Relaxed structures: Fm-3m PbTe(100) on R-3m RbLaSe2(10-14)

2 cells of PbTe(100) on 1 of RbLaSe2(10-14), with [011] along [1-210]; the film is strained by +2.2% and −3.5% in the plane and +0.2% along its normal. The learned potential PET-MAD placed the film on the substrate, for up to three pairs of terminations. DFT then relaxed up to 6 Å on each side of the interface, with the rest of the substrate held and the rest of the film rigid, and the same atoms of each slab alone.

The interface (6 La, 14 Pb, 6 Rb, 12 Se and 14 Te atoms), relaxed in r2SCAN+rVV10:
52
Lattice="4.4428 0 0 0 9.4079 0 0 0 53.76" pbc="T T F"
Se 0 1.649 7.345
Rb 2.224 8.343 7.424
La 2.22 3.541 7.726
Se 4.439 5.635 7.732
Se 2.219 3.689 10.629
Rb 4.442 1.017 10.731
La 4.44 5.773 10.721
Se 2.215 7.802 10.919
Se 0 5.765 13.761
Rb 2.221 3.114 13.956
La 2.221 7.818 13.956
Se 0 0.463 14.15
Se 2.221 7.863 16.986
La 0 0.508 17.181
Rb 0 5.212 17.181
Se 2.221 2.561 17.375
Se 0 0.539 20.194
La 2.221 2.584 20.41
Rb 2.223 7.286 20.39
Se 0 4.63 20.603
Se 2.22 2.61 23.471
Rb 4.442 9.36 23.522
La 4.442 4.674 23.62
Se 2.22 6.701 23.785
Pb 2.219 6.894 26.777
Pb 2.219 2.153 26.907
Te 4.44 4.532 26.883
Te 4.44 9.245 26.98
Te 2.218 2.194 30.079
Te 2.218 6.885 30.145
Pb 4.44 9.216 30.126
Pb 4.44 4.558 30.158
Pb 2.218 2.188 33.371
Te 4.439 4.54 33.371
Pb 2.218 6.892 33.371
Te 4.439 9.244 33.371
Te 2.218 2.188 36.633
Pb 4.439 4.54 36.633
Te 2.218 6.892 36.633
Pb 4.439 9.244 36.633
Pb 2.218 2.188 39.895
Te 4.439 4.54 39.895
Pb 2.218 6.892 39.895
Te 4.439 9.244 39.895
Te 2.217 2.184 43.182
Te 2.217 6.888 43.182
Pb 4.441 4.54 43.281
Pb 4.441 9.244 43.281
Pb 2.213 2.198 46.255
Pb 2.213 6.902 46.255
Te 4.434 4.542 46.409
Te 4.434 9.246 46.409

The strained slab of Fm-3m PbTe(100) alone (14 Pb and 14 Te atoms), relaxed in r2SCAN+rVV10:
28
Lattice="4.4428 0 0 0 9.4079 0 0 0 33.6" pbc="T T F"
Te 4.431 4.525 7.036
Te 4.431 9.229 7.036
Pb 2.209 2.179 7.218
Pb 2.209 6.883 7.218
Pb 4.432 4.527 10.159
Pb 4.432 9.231 10.159
Te 2.21 2.175 10.271
Te 2.21 6.879 10.271
Pb 2.211 2.174 13.537
Te 4.433 4.526 13.537
Pb 2.211 6.878 13.537
Te 4.433 9.23 13.537
Te 2.211 2.174 16.799
Pb 4.433 4.526 16.799
Te 2.211 6.878 16.799
Pb 4.433 9.23 16.799
Pb 2.211 2.174 20.061
Te 4.433 4.526 20.061
Pb 2.211 6.878 20.061
Te 4.433 9.23 20.061
Te 2.21 2.17 23.348
Te 2.21 6.874 23.348
Pb 4.434 4.526 23.447
Pb 4.434 9.23 23.447
Pb 2.206 2.184 26.421
Pb 2.206 6.888 26.421
Te 4.428 4.528 26.574
Te 4.428 9.232 26.574
